Relaxed structures from a DFT study of an N dangling bond (backed by three Ga) near the interface of Al2O3 on GaN(0001)

They can include metastable forms and reference structures, such as a clean host or a free molecule. Learned potentials proposed many of the starting structures, and made any amorphous part.

A periodic cell (Al104Ga150H7N150O158, charge -1), relaxed in HSE06:
569
Lattice="11.037 11.47 0 -11.92 11.47 0 -0.3313 -0.3754 23.6772" pbc="T T T"
N -3.621 5.499 0.048
N 0.79 10.086 0.041
N -4.059 16.971 0.045
N 0.357 21.561 0.046
N 2.526 4.012 0.076
N -0.526 4.786 0.143
N -3.18 13.93 0.12
N 8.293 13.931 0.126
N 2.081 15.475 0.084
N -0.966 16.259 0.127
N 0.332 1.69 0.217
N 4.747 6.267 0.183
N -4.522 8.557 0.158
N 6.964 8.556 0.158
N -7.577 9.368 0.192
N 3.903 9.364 0.19
N -5.384 11.648 0.244
N 6.095 11.643 0.242
N -0.108 13.159 0.201
N 4.302 17.739 0.174
N 1.68 7.064 0.265
N -1.44 7.83 0.3
N -2.327 10.891 0.287
N 9.156 10.892 0.291
N 1.239 18.536 0.263
N -1.873 19.307 0.29
Ga 2.075 2.177 0.662
Ga -0.947 2.948 0.747
Ga -8.941 10.64 0.746
Ga 2.543 10.625 0.742
Ga -6.776 12.959 0.678
Ga 4.718 12.954 0.674
Ga 1.715 13.664 0.706
Ga -4.57 15.212 0.676
Ga 6.92 15.204 0.679
Ga 4.297 4.463 0.754
Ga 1.224 5.233 0.807
Ga -1.9 5.99 0.811
Ga -4.924 6.751 0.775
Ga 3.477 7.573 0.825
Ga 0.337 8.353 0.838
Ga -5.816 9.834 0.831
Ga 5.669 9.83 0.829
Ga -0.516 11.336 0.801
Ga 10.984 11.422 0.771
Ga -1.447 14.484 0.775
Ga 3.868 15.941 0.754
Ga 0.782 16.718 0.804
Ga -2.344 17.483 0.802
Ga -5.365 18.225 0.776
Ga 3.035 19.05 0.823
Ga -0.101 19.847 0.838
Ga -2.798 9.083 0.888
Ga 8.692 9.099 0.883
Ga -3.624 12.204 0.856
Ga 7.867 12.204 0.855
N 2.129 2.212 2.689
N -0.992 2.987 2.742
N 4.308 4.496 2.719
N -4.952 6.791 2.736
N 6.529 6.79 2.737
N -8.937 10.626 2.714
N 2.537 10.625 2.709
N -0.527 11.376 2.744
N -6.732 12.916 2.671
N 4.739 12.915 2.667
N 1.668 13.674 2.677
N -1.419 14.446 2.727
N -4.524 15.203 2.68
N 6.946 15.204 2.682
N 3.861 15.963 2.717
N 0.784 16.734 2.748
N 1.227 5.267 2.752
N -1.871 6.022 2.761
N 3.434 7.567 2.762
N 0.35 8.334 2.774
N -2.759 9.095 2.812
N 8.72 9.091 2.809
N -5.832 9.858 2.769
N 5.645 9.857 2.766
N -3.632 12.165 2.784
N 7.843 12.164 2.784
N -2.309 17.488 2.755
N 2.994 19.036 2.761
N -0.088 19.8 2.774
N -0.972 22.831 2.756
Ga 0.353 1.701 3.316
Ga -8.493 12.417 3.341
Ga 2.989 12.408 3.343
Ga -6.283 14.689 3.333
Ga 5.196 14.688 3.334
Ga 2.547 3.972 3.361
Ga -0.541 4.746 3.386
Ga -3.641 5.5 3.362
Ga 4.761 6.275 3.358
Ga 1.669 7.043 3.395
Ga -1.424 7.804 3.392
Ga -4.526 8.571 3.408
Ga 6.957 8.572 3.404
Ga -7.614 9.363 3.373
Ga 3.867 9.36 3.373
Ga 0.794 10.113 3.403
Ga -2.302 10.886 3.401
Ga 9.185 10.887 3.394
Ga -5.415 11.66 3.369
Ga 6.068 11.659 3.366
Ga -0.09 13.169 3.361
Ga -3.196 13.958 3.373
Ga 8.288 13.961 3.368
Ga 2.104 15.448 3.362
Ga -0.98 16.224 3.388
Ga -4.081 16.972 3.361
Ga 4.319 17.746 3.359
Ga 1.228 18.518 3.394
Ga -1.863 19.279 3.389
Ga 0.348 21.59 3.399
N 0.346 1.694 5.308
N 2.541 3.988 5.328
N -0.537 4.754 5.346
N -3.634 5.518 5.317
N 4.758 6.292 5.315
N 1.662 7.045 5.346
N -1.419 7.81 5.345
N 6.965 8.588 5.349
N -7.612 9.355 5.328
N 3.864 9.358 5.326
N 0.782 10.107 5.349
N 9.179 10.88 5.349
N -5.402 11.652 5.321
N 6.072 11.652 5.319
N -8.493 12.404 5.309
N 2.979 12.406 5.304
N -0.096 13.163 5.321
N -3.182 13.94 5.332
N 8.292 13.941 5.332
N -6.277 14.695 5.298
N 5.197 14.695 5.297
N 2.096 15.452 5.323
N -0.979 16.218 5.344
N -4.072 16.987 5.315
N 4.316 17.759 5.315
N 1.222 18.51 5.345
N -1.859 19.277 5.342
N 0.344 21.572 5.35
N -4.514 8.588 5.352
N -2.296 10.882 5.351
Ga 4.313 4.5 5.926
Ga 6.529 6.796 5.949
Ga -6.736 12.918 5.948
Ga 4.742 12.918 5.948
Ga 3.871 15.969 5.927
Ga -0.088 -0.079 5.977
Ga 2.098 2.2 5.962
Ga -0.969 2.96 5.964
Ga 1.223 5.261 5.986
Ga -1.869 6.023 5.965
Ga -4.95 6.795 5.952
Ga 3.43 7.567 5.951
Ga 0.343 8.321 5.988
Ga -2.736 9.092 5.976
Ga 8.745 9.093 5.971
Ga -5.846 9.871 5.961
Ga 5.633 9.87 5.956
Ga -8.936 10.629 5.972
Ga 2.542 10.629 5.974
Ga -0.531 11.386 5.994
Ga -3.635 12.151 5.965
Ga 7.846 12.152 5.957
Ga 1.66 13.67 5.975
Ga -1.413 14.433 5.98
Ga -4.517 15.209 5.953
Ga 6.963 15.207 5.951
Ga 0.781 16.73 5.988
Ga -2.311 17.495 5.966
Ga 2.989 19.037 5.952
Ga -0.098 19.792 5.985
N 2.095 2.2 7.932
N -0.963 2.954 7.933
N -4.069 3.741 7.904
N 4.314 4.513 7.873
N -1.875 6.022 7.918
N -4.941 6.814 7.899
N 6.54 6.815 7.896
N -8.054 7.571 7.903
N 3.425 7.575 7.902
N 0.345 8.313 7.943
N -2.717 9.091 7.928
N -5.849 9.884 7.911
N 5.63 9.882 7.904
N -8.947 10.626 7.924
N 2.53 10.63 7.924
N -11.996 11.374 7.941
N -3.631 12.139 7.922
N 7.85 12.141 7.913
N -6.745 12.922 7.898
N 4.73 12.921 7.896
N 1.652 13.669 7.938
N -1.402 14.42 7.943
N -4.509 15.21 7.906
N 3.868 15.98 7.873
N -2.315 17.49 7.918
N -0.097 19.78 7.941
N -3.157 20.559 7.924
N 1.215 5.262 7.961
N -0.518 11.374 7.952
N 0.773 16.728 7.961
Ga -2.741 2.455 8.533
Ga 2.569 3.98 8.533
Ga -6.713 6.298 8.49
Ga 4.768 6.302 8.487
Ga -4.505 8.618 8.517
Ga 6.977 8.618 8.512
Ga -7.617 9.362 8.538
Ga 3.862 9.366 8.536
Ga 6.071 11.673 8.547
Ga -3.185 13.923 8.539
Ga -6.289 14.704 8.505
Ga 5.191 14.704 8.503
Ga 2.127 15.447 8.543
Ga 0.344 1.67 8.613
Ga -0.576 4.747 8.573
Ga -3.638 5.528 8.557
Ga 1.676 7.056 8.574
Ga -1.416 7.787 8.583
Ga -10.692 10.084 8.604
Ga 0.789 10.083 8.614
Ga -2.287 10.879 8.58
Ga 9.194 10.881 8.569
Ga -5.414 11.674 8.562
Ga -8.499 12.401 8.573
Ga 2.979 12.401 8.584
Ga -0.094 13.138 8.632
Ga -1.018 16.218 8.578
Ga -4.079 17 8.557
Ga 1.233 18.525 8.572
Ga -1.856 19.258 8.582
N -6.698 6.316 10.415
N 4.783 6.325 10.411
N 6.989 8.671 10.445
N -6.293 14.724 10.435
N 5.187 14.725 10.431
N -2.738 2.461 10.472
N 2.601 3.98 10.496
N -3.666 5.534 10.521
N -1.411 7.753 10.536
N -4.495 8.67 10.45
N -7.628 9.372 10.478
N 3.853 9.382 10.476
N -2.263 10.886 10.528
N 9.218 10.887 10.519
N -5.444 11.725 10.517
N 6.05 11.721 10.492
N -8.523 12.393 10.531
N 2.955 12.397 10.541
N -3.181 13.927 10.475
N 2.155 15.445 10.505
N -4.109 17.005 10.521
N -1.852 19.223 10.538
N 0.338 1.636 10.61
N -0.604 4.746 10.551
N 1.7 7.029 10.56
N -10.679 10.017 10.572
N 0.802 10.017 10.579
N -0.098 13.103 10.632
N -1.047 16.214 10.554
N 1.254 18.498 10.557
Ga 1.222 5.215 11.001
Ga -4.531 15.19 11.045
Ga 0.78 16.687 11.002
Ga -1.004 2.932 11.139
Ga -4.089 3.719 11.05
Ga 4.375 4.562 11.067
Ga -4.968 6.871 11.067
Ga 6.511 6.877 11.071
Ga -7.991 7.584 11.082
Ga 3.492 7.594 11.079
Ga -2.708 9.107 11.09
Ga 8.774 9.113 11.088
Ga -5.855 9.924 11.069
Ga 5.631 9.93 11.056
Ga -1.447 14.399 11.143
Ga 3.932 16.024 11.072
Ga 2.116 2.212 11.169
Ga 0.337 8.233 11.25
Ga -8.943 10.61 11.199
Ga 2.537 10.614 11.21
Ga -3.642 12.145 11.169
Ga 7.842 12.146 11.162
Ga -6.791 13 11.178
Ga 4.71 12.987 11.157
Ga 1.68 13.684 11.209
Ga -0.104 19.707 11.248
Ga -1.945 6.022 11.272
Ga -11.989 11.273 11.286
Ga -0.511 11.264 11.301
Ga -2.388 17.493 11.271
H -3.601 12.109 12.708
H 7.885 12.111 12.702
O 1.095 5.017 12.834
O -4.896 7.384 12.832
O 6.594 7.408 12.833
O 0.655 16.505 12.833
O -7.598 7.498 12.884
O 3.902 7.536 12.878
O -2.407 8.954 12.918
O -6.167 9.99 12.883
O 5.335 10.027 12.87
O 4.378 13.368 12.938
O -4.609 14.834 12.867
O 6.873 14.835 12.873
O 4.308 16.226 12.926
O -7.137 16.27 12.911
O -2.834 20.443 12.919
O 1.845 2.433 13.003
O -7.19 13.46 12.954
O 1.4 13.94 13.049
O -1.072 3.003 13.082
O -2.44 6.134 13.136
O -0.245 10.689 13.097
O -8.925 10.826 13.082
O 2.552 10.831 13.098
O -1.528 14.477 13.079
O -2.884 17.613 13.134
O -0.685 22.189 13.087
O 0.221 7.834 13.152
O -0.21 19.327 13.16
Al -3.339 7.668 13.664
Al -6.309 14.799 13.748
Al 5.155 14.754 13.746
Al -3.766 19.155 13.662
Al 0.544 3.56 13.777
Al -6.188 8.378 13.805
Al 5.309 8.42 13.803
Al 0.063 15.067 13.789
Al -2.749 2.911 13.882
Al 4.057 6.1 13.9
Al 0.846 6.37 13.934
Al 4.167 10.936 13.936
Al -3.202 14.373 13.888
Al 3.584 17.535 13.916
Al 0.395 17.851 13.937
Al -7.335 10.881 13.962
Al -0.912 9.184 14.07
Al -1.342 20.686 14.067
Al -10.346 11.143 14.297
Al 1.129 11.09 14.322
Al -8.999 13.847 14.439
Al 2.376 13.855 14.548
O 2.452 6.201 14.729
O -3.253 12.798 14.744
O -4.522 8.622 14.846
O 6.985 8.638 14.847
O 8.22 12.812 14.753
O -0.728 16.701 14.821
O 1.985 17.666 14.762
O -0.269 5.253 14.853
Al -2.125 5.745 14.918
Al -2.581 17.217 14.918
O -7.234 9.409 14.984
O 4.277 9.457 14.97
O -6.368 11.938 14.992
O 5.102 11.958 15.024
O 3.67 15.03 15.009
O -7.767 15.065 14.991
O -6.394 6.855 15.053
O 5.088 6.893 15.061
O -1.856 7.634 15.101
O -2.27 19.104 15.102
O 0.443 0.788 15.183
O -2.516 4.039 15.169
O 0.694 9.567 15.232
O -2.044 10.241 15.202
O 9.463 10.274 15.219
O -8.834 12.197 15.181
O -0.012 12.22 15.187
O 2.615 12.202 15.223
O -5.242 14.444 15.214
O 6.21 14.454 15.227
O -2.945 15.497 15.175
O 0.272 21.102 15.226
O 1.429 3.124 15.305
Al -1.769 11.96 15.365
Al 9.728 12.005 15.37
O 0.891 14.599 15.364
Al -4.884 12.64 15.581
Al 6.594 12.652 15.594
O -3.948 5.958 15.678
O -4.397 17.417 15.655
Al -3.525 9.643 15.924
Al 7.989 9.646 15.935
Al -4.989 7.328 16.124
Al 6.517 7.341 16.12
Al -4.02 4.235 16.283
Al -4.455 15.695 16.288
Al 2.475 6.524 16.468
O -4.214 11.099 16.547
O 7.265 11.093 16.548
Al -7.404 12.311 16.492
Al 4.073 12.316 16.511
Al 1.97 17.95 16.515
Al 0.674 2.034 16.619
Al 0.178 13.417 16.643
Al -0.609 16.51 16.624
Al -0.116 5.17 16.655
Al -7.423 9.151 16.674
Al 4.106 9.187 16.658
Al -7.585 15.431 16.72
Al 3.905 15.418 16.735
O -1.121 1.552 16.795
O 0.765 6.671 16.806
O -8.912 8.21 16.842
O 2.652 8.228 16.826
O -1.594 12.899 16.834
Al 0.953 8.945 16.873
O -2.194 17.284 16.938
O 0.303 17.929 16.912
Al 0.534 20.588 16.885
O -1.73 5.858 16.963
Al -1.899 7.632 17.026
Al -2.295 19.069 17.035
O -3.54 8.292 17.081
O 7.982 8.278 17.071
O -5.761 12.903 17.192
O 5.727 12.911 17.212
O -8.093 13.834 17.28
O 3.379 13.827 17.304
O 3.212 5.222 17.388
O -6.169 8.043 17.352
O 5.355 8.078 17.353
O -0.751 8.909 17.439
O -6.002 15.985 17.361
O 5.479 15.984 17.376
O 2.792 16.676 17.413
O -1.149 20.37 17.432
O 0.127 3.65 17.479
O -7.499 10.754 17.453
O 4.002 10.765 17.477
O -0.47 15.003 17.512
O -2.964 3.846 17.76
O -3.411 15.285 17.768
Al -1.943 2.467 18.015
Al -2.344 13.928 18.023
Al -4.765 11.835 18.069
Al 6.715 11.819 18.071
O 1.063 12.842 18.117
O -10.403 12.884 18.114
O 1.53 9.8 18.454
O -9.932 9.867 18.464
Al -2.42 5.375 18.7
O 8.073 12.647 18.724
Al -2.857 16.822 18.695
O -3.419 12.655 18.75
O -1.806 7.236 19.015
Al -8.606 13.799 18.973
Al 2.862 13.785 18.994
O -2.229 18.656 18.975
Al -6.421 7.683 19.072
Al 5.076 7.69 19.064
Al -1.216 9.304 19.126
Al -1.625 20.821 19.105
O -5.573 10.801 19.245
Al 1.09 11.411 19.183
Al -10.373 11.468 19.203
Al -6.028 16.111 19.191
Al 5.446 16.112 19.207
O 8.695 10.12 19.345
O 5.924 10.795 19.264
O -0.636 11.015 19.321
O 1.687 15.142 19.349
O -1.067 22.531 19.295
Al 0.328 3.509 19.362
O 2.161 3.687 19.353
O -0.765 4.992 19.399
Al 2.93 5.331 19.381
O -6.837 6.014 19.422
O 4.648 6.019 19.393
O 1.657 6.644 19.439
O -7.747 8.821 19.414
O 3.747 8.817 19.434
O -2.804 10.126 19.377
Al -7.391 10.66 19.362
Al 4.106 10.651 19.374
Al -0.135 14.935 19.393
O -1.212 16.421 19.447
Al 2.482 16.787 19.379
O -0.915 2.244 19.462
O -1.357 13.661 19.507
O 1.232 18.114 19.462
O -8.516 12.083 19.586
O 2.949 12.058 19.6
O -3.945 5.204 19.708
Al 1.937 8.444 19.654
Al -2.063 11.97 19.687
Al 9.433 12.011 19.689
O -7.099 14.747 19.672
O 4.361 14.749 19.683
O -4.386 16.669 19.703
Al 1.485 19.925 19.652
Al -0.218 6.674 19.836
Al -0.646 18.135 19.802
O -4.999 8.108 19.945
O 6.494 8.107 19.949
Al -4.376 9.696 19.879
Al 7.136 9.689 19.88
O 0.101 8.498 20.097
O -0.341 19.969 20.056
O -10.314 11.169 21.107
O 1.143 11.167 21.13
O 0.545 3.692 21.275
O 3.054 5.146 21.301
O -7.508 10.622 21.319
O 3.978 10.619 21.331
O 0.093 15.099 21.315
O 2.604 16.598 21.305
O -2.608 12.101 21.418
O 8.838 12.106 21.386
O -5.188 13.574 21.357
O 6.298 13.593 21.351
O -9.453 8.646 21.47
O 2.037 8.639 21.473
O 2.952 13.749 21.543
O -8.514 13.761 21.546
O -6.116 16.254 21.537
O 5.359 16.254 21.536
O -1.145 17.792 21.547
O -2.512 3.864 21.591
O -0.724 6.308 21.56
O -4.247 9.76 21.646
O 7.27 9.751 21.644
Al -6.684 14.42 21.563
Al 4.798 14.422 21.57
O -2.958 15.331 21.59
Al -3.877 5.128 21.662
O -3.475 6.923 21.733
O -6.663 7.646 21.746
Al -8.765 11.931 21.693
Al 2.715 11.918 21.675
Al -4.319 16.604 21.655
O -3.895 18.392 21.728
O -1.877 20.746 21.743
O 4.832 7.641 21.75
O -1.462 9.258 21.753
Al 0.471 9.582 21.769
Al 0.039 21.087 21.79
Al 2.228 3.649 21.867
Al -4.86 8.072 21.898
Al 6.637 8.072 21.899
Al -3.577 13.61 21.912
Al 7.909 13.61 21.925
Al 1.791 15.11 21.872
Al -1.314 15.997 21.92
Al -0.868 4.507 21.953
Al 4.479 5.897 22.003
Al -7.831 9.01 22.015
Al 3.661 8.998 22.011
Al 4.03 17.369 21.99
Al -2.721 10.476 22.145
Al -2.287 19.008 22.142
Al -1.866 7.521 22.154
Al 8.786 10.5 22.153
H 1.348 6.711 22.924
H -5.681 11.241 22.903
H 5.805 11.237 22.901
H -0.464 12.764 22.859
H 0.903 18.192 22.922
N -8.824 11.984 23.653
N 2.646 11.982 23.653
N -6.662 14.34 23.659
N 4.812 14.339 23.656
